Relaxed structures: P-6m2 MoP(0001) on P3221 SiO2(10-10)

6 cells of MoP(0001) on 2 of SiO2(10-10), with [10-10] along [0001]; the film is strained by +0.6% and −3.8% in the plane and +1.1% along its normal. The learned potential PET-MAD placed the film on the substrate, for up to three pairs of terminations. DFT then relaxed up to 6 Å on each side of the interface, with the rest of the substrate held and the rest of the film rigid, and the same atoms of each slab alone.

The strained slab of P-6m2 MoP(0001) alone (24 Mo and 24 P atoms), relaxed in r2SCAN+rVV10:
48
Lattice="0 5.3827 0 -9.748 0 0 0 0 25.6" pbc="T T F"
Mo -7.716 0.94 7.237
Mo -4.467 0.94 7.237
Mo -1.217 0.94 7.237
Mo -9.341 3.632 7.237
Mo -6.091 3.632 7.237
Mo -2.842 3.632 7.237
P -9.341 1.796 8.652
P -6.091 1.796 8.652
P -2.842 1.796 8.652
P -7.716 4.487 8.652
P -4.467 4.487 8.652
P -1.217 4.487 8.652
Mo -7.716 0.927 10.343
Mo -4.467 0.927 10.343
Mo -1.217 0.927 10.343
Mo -9.341 3.618 10.343
Mo -6.091 3.618 10.343
Mo -2.842 3.618 10.343
P -9.341 1.8 11.936
P -6.091 1.8 11.936
P -2.842 1.8 11.936
P -7.716 4.491 11.936
P -4.467 4.491 11.936
P -1.217 4.491 11.936
Mo -7.716 0.929 13.553
Mo -4.467 0.929 13.553
Mo -1.217 0.929 13.553
Mo -9.341 3.62 13.553
Mo -6.091 3.62 13.553
Mo -2.842 3.62 13.553
P -9.341 1.808 15.168
P -6.091 1.808 15.168
P -2.842 1.808 15.168
P -7.716 4.499 15.168
P -4.467 4.499 15.168
P -1.217 4.499 15.168
Mo -7.717 0.931 16.762
Mo -4.467 0.931 16.762
Mo -1.218 0.931 16.762
Mo -9.341 3.623 16.762
Mo -6.092 3.623 16.762
Mo -2.843 3.623 16.762
P -9.34 1.808 18.385
P -6.09 1.808 18.385
P -2.841 1.808 18.385
P -7.715 4.499 18.385
P -4.466 4.499 18.385
P -1.216 4.499 18.385

The interface (24 Mo, 60 O, 24 P and 30 Si atoms), relaxed in r2SCAN+rVV10:
138
Lattice="0 5.3827 0 -9.748 0 0 0 0 46.08" pbc="T T F"
O -8.764 3.945 6.557
O -3.89 3.945 6.557
O -6.995 0.761 6.796
O -2.122 0.761 6.796
Si -8.28 5.165 7.346
Si -3.406 5.165 7.346
Si -5.91 1.584 7.564
Si -1.036 1.584 7.564
O -9.342 1.032 7.653
O -4.468 1.032 7.653
O -6.19 2.802 8.509
O -1.316 2.802 8.509
O -7.778 4.863 8.911
O -2.904 4.863 8.911
Si -7.112 3.586 9.606
Si -2.238 3.586 9.606
O -8.122 2.469 10.181
O -3.248 2.469 10.181
O -6.176 4.16 10.792
O -1.302 4.16 10.792
O -5.216 1.18 11.316
O -0.342 1.18 11.316
Si -8.619 1.802 11.56
Si -3.745 1.802 11.56
Si -6.179 0 11.861
Si -1.305 0 11.861
O -7.656 0.604 12.087
O -2.782 0.604 12.087
O -8.641 2.984 12.655
O -3.767 2.984 12.655
O -5.636 4.779 13.254
O -0.762 4.779 13.254
Si -9.575 3.588 13.822
Si -4.701 3.588 13.822
O -5.636 2.398 14.39
O -0.762 2.398 14.39
O -8.641 4.193 14.988
O -3.767 4.193 14.988
O -7.656 1.19 15.556
O -2.782 1.19 15.556
Si -6.179 1.794 15.782
Si -1.305 1.794 15.782
Si -8.616 0 16.082
Si -3.742 0 16.082
O -5.219 0.604 16.308
O -0.345 0.604 16.308
O -6.204 2.984 16.876
O -1.33 2.984 16.876
O -8.073 4.779 17.474
O -3.199 4.779 17.474
Si -7.138 3.588 18.043
Si -2.264 3.588 18.043
O -8.073 2.398 18.611
O -3.199 2.398 18.611
O -6.204 4.193 19.209
O -1.33 4.193 19.209
O -5.219 1.19 19.777
O -0.345 1.19 19.777
Si -8.616 1.794 20.003
Si -3.742 1.794 20.003
Si -6.179 0 20.303
Si -1.305 0 20.303
O -7.656 0.604 20.529
O -2.782 0.604 20.529
O -8.641 2.984 21.098
O -3.767 2.984 21.098
O -5.634 4.77 21.694
O -0.756 4.788 21.696
Si -9.631 3.541 22.236
Si -4.736 3.551 22.264
O -0.884 2.354 22.684
O -5.692 2.34 22.75
O -8.75 4.051 23.486
O -3.884 4.095 23.525
O -7.744 1.086 23.775
O -2.896 1.096 23.818
Si -6.307 1.746 24.117
Si -1.437 1.728 24.06
Si -8.727 5.366 24.42
Si -3.84 5.377 24.53
O -0.459 0.568 24.601
O -5.348 0.565 24.704
O -1.475 2.885 25.193
O -6.526 2.963 25.155
O -3.171 4.778 25.916
O -8.185 4.967 25.9
O -3.772 2.128 26.307
Si -2.595 3.244 26.326
Si -7.123 3.77 26.438
O -8.507 2.808 27.028
Mo -3.994 2.011 28.316
Mo -0.557 2.075 28.284
Mo -8.831 4.739 28.291
Mo -5.734 4.771 28.331
Mo -2.463 4.837 28.282
Mo -7.224 1.995 28.427
P -0.759 0.221 29.708
P -2.332 2.923 29.723
P -4.017 0.225 29.846
P -5.575 2.927 29.813
P -7.28 0.17 29.857
P -8.851 2.939 29.89
Mo -2.35 4.742 31.447
Mo -7.216 2.038 31.489
Mo -3.967 2.05 31.478
Mo -0.754 2.039 31.452
Mo -8.888 4.746 31.478
Mo -5.607 4.732 31.487
P -7.245 0.224 33.079
P -3.979 0.227 33.068
P -0.754 0.237 33.067
P -8.865 2.916 33.071
P -5.601 2.913 33.072
P -2.356 2.926 33.058
Mo -7.239 2.049 34.68
Mo -3.989 2.049 34.68
Mo -0.74 2.049 34.68
Mo -8.863 4.741 34.68
Mo -5.614 4.741 34.68
Mo -2.364 4.741 34.68
P -7.239 0.237 36.295
P -3.989 0.237 36.295
P -0.74 0.237 36.295
P -8.863 2.928 36.295
P -5.614 2.928 36.295
P -2.365 2.928 36.295
Mo -7.239 2.052 37.889
Mo -3.99 2.052 37.889
Mo -0.741 2.052 37.889
Mo -8.864 4.743 37.889
Mo -5.614 4.743 37.889
Mo -2.365 4.743 37.889
P -7.237 0.237 39.512
P -3.988 0.237 39.512
P -0.739 0.237 39.512
P -8.862 2.928 39.512
P -5.613 2.928 39.512
P -2.364 2.928 39.512

The interface (24 Mo, 60 O, 24 P and 30 Si atoms), relaxed in r2SCAN+rVV10:
138
Lattice="0 5.3827 0 -9.748 0 0 0 0 48" pbc="T T F"
O -5.275 4.505 7.139
O -0.401 4.505 7.139
Si -4.905 3.753 8.391
Si -0.031 3.753 8.391
O -5.613 2.419 8.933
O -0.739 2.419 8.933
O -8.673 4.196 9.486
O -3.799 4.196 9.486
O -7.62 1.178 10.077
O -2.746 1.178 10.077
Si -6.153 1.794 10.322
Si -1.279 1.794 10.322
Si -8.588 5.38 10.598
Si -3.714 5.38 10.598
O -5.193 0.599 10.829
O -0.319 0.599 10.829
O -6.186 2.972 11.425
O -1.312 2.972 11.425
O -8.052 4.76 11.982
O -3.178 4.76 11.982
Si -7.129 3.579 12.585
Si -2.255 3.579 12.585
O -8.072 2.396 13.149
O -3.198 2.396 13.149
O -6.204 4.193 13.75
O -1.33 4.193 13.75
O -5.219 1.19 14.318
O -0.345 1.19 14.318
Si -8.616 1.794 14.544
Si -3.742 1.794 14.544
Si -6.179 0 14.844
Si -1.305 0 14.844
O -7.656 0.604 15.07
O -2.782 0.604 15.07
O -8.641 2.984 15.638
O -3.767 2.984 15.638
O -5.636 4.779 16.236
O -0.762 4.779 16.236
Si -9.575 3.588 16.804
Si -4.701 3.588 16.804
O -5.636 2.398 17.373
O -0.762 2.398 17.373
O -8.641 4.193 17.971
O -3.767 4.193 17.971
O -7.656 1.19 18.539
O -2.782 1.19 18.539
Si -6.179 1.794 18.765
Si -1.305 1.794 18.765
Si -8.616 0 19.065
Si -3.742 0 19.065
O -5.219 0.604 19.291
O -0.345 0.604 19.291
O -6.204 2.984 19.859
O -1.33 2.984 19.859
O -8.073 4.779 20.457
O -3.199 4.779 20.457
Si -7.138 3.588 21.026
Si -2.264 3.588 21.026
O -8.073 2.398 21.594
O -3.199 2.398 21.594
O -6.204 4.193 22.192
O -1.33 4.193 22.192
O -5.219 1.19 22.76
O -0.345 1.19 22.76
Si -8.616 1.794 22.986
Si -3.742 1.794 22.986
Si -6.172 0.005 23.278
Si -1.297 0.004 23.282
O -7.65 0.601 23.496
O -2.78 0.6 23.501
O -3.769 2.972 24.083
O -8.739 2.904 24.171
O -5.581 4.799 24.654
O -0.701 4.843 24.67
Si -4.783 3.511 25.207
Si -9.678 3.574 25.314
O -5.872 2.376 25.571
O -1.127 2.6 25.828
O -3.932 3.836 26.542
O -8.738 4.071 26.552
O -2.995 0.832 26.735
O -7.864 1.195 26.735
Si -6.349 1.656 26.919
Si -1.648 1.675 27.036
O -5.527 0.325 27.248
O -0.481 0.628 27.322
Si -4.02 5.177 27.448
Si -8.735 0.039 27.476
O -6.108 2.664 28.188
O -2.139 2.627 28.286
P -7.778 5.116 29.636
P -9.193 2.454 29.699
P -4.155 5.017 29.714
P -5.988 2.426 29.784
P -2.479 2.434 29.843
P -1.046 5.071 29.795
Mo -4.252 1.514 31.217
Mo -5.961 4.258 31.234
Mo -7.611 1.519 31.282
Mo -0.976 1.511 31.379
Mo -9.184 4.227 31.376
Mo -2.621 4.219 31.376
P -5.913 2.414 32.835
P -2.666 2.379 32.926
P -7.538 5.099 32.922
P -4.317 5.095 32.879
P -9.146 2.406 32.979
P -1.037 5.082 33
Mo -7.513 1.525 34.517
Mo -4.305 1.523 34.502
Mo -1.043 1.524 34.546
Mo -9.145 4.216 34.545
Mo -5.915 4.21 34.503
Mo -2.691 4.208 34.529
P -9.164 2.392 36.137
P -5.914 2.392 36.137
P -2.665 2.392 36.137
P -7.539 5.084 36.137
P -4.29 5.084 36.137
P -1.04 5.084 36.137
Mo -7.539 1.517 37.73
Mo -4.29 1.517 37.73
Mo -1.041 1.517 37.73
Mo -9.164 4.208 37.73
Mo -5.915 4.208 37.73
Mo -2.666 4.208 37.73
P -9.164 2.392 39.408
P -5.914 2.392 39.408
P -2.665 2.392 39.408
P -7.539 5.083 39.408
P -4.29 5.083 39.408
P -1.04 5.083 39.408
Mo -7.538 1.535 40.851
Mo -4.289 1.535 40.851
Mo -1.04 1.535 40.851
Mo -9.163 4.226 40.851
Mo -5.914 4.226 40.851
Mo -2.664 4.226 40.851

The strained slab of P-6m2 MoP(0001) alone (24 Mo and 24 P atoms), relaxed in r2SCAN+rVV10:
48
Lattice="0 5.3827 0 -9.748 0 0 0 0 25.6" pbc="T T F"
P -9.188 2.431 7.187
P -5.939 2.431 7.187
P -2.69 2.431 7.187
P -7.564 5.123 7.187
P -4.315 5.123 7.187
P -1.065 5.123 7.187
Mo -7.564 1.571 8.823
Mo -4.315 1.571 8.823
Mo -1.065 1.571 8.823
Mo -9.189 4.262 8.823
Mo -5.939 4.262 8.823
Mo -2.69 4.262 8.823
P -9.189 2.442 10.452
P -5.939 2.442 10.452
P -2.69 2.442 10.452
P -7.564 5.133 10.452
P -4.315 5.133 10.452
P -1.065 5.133 10.452
Mo -7.564 1.568 12.05
Mo -4.315 1.568 12.05
Mo -1.065 1.568 12.049
Mo -9.189 4.259 12.05
Mo -5.939 4.259 12.05
Mo -2.69 4.259 12.049
P -9.189 2.44 13.669
P -5.939 2.44 13.669
P -2.69 2.44 13.669
P -7.564 5.131 13.669
P -4.315 5.131 13.669
P -1.065 5.131 13.669
Mo -7.565 1.565 15.262
Mo -4.315 1.565 15.262
Mo -1.066 1.565 15.262
Mo -9.189 4.256 15.262
Mo -5.94 4.256 15.262
Mo -2.691 4.256 15.262
P -9.189 2.44 16.94
P -5.939 2.44 16.94
P -2.69 2.44 16.94
P -7.564 5.131 16.94
P -4.315 5.131 16.94
P -1.065 5.131 16.94
Mo -7.563 1.583 18.383
Mo -4.314 1.583 18.383
Mo -1.065 1.583 18.383
Mo -9.188 4.274 18.383
Mo -5.939 4.274 18.383
Mo -2.689 4.274 18.383
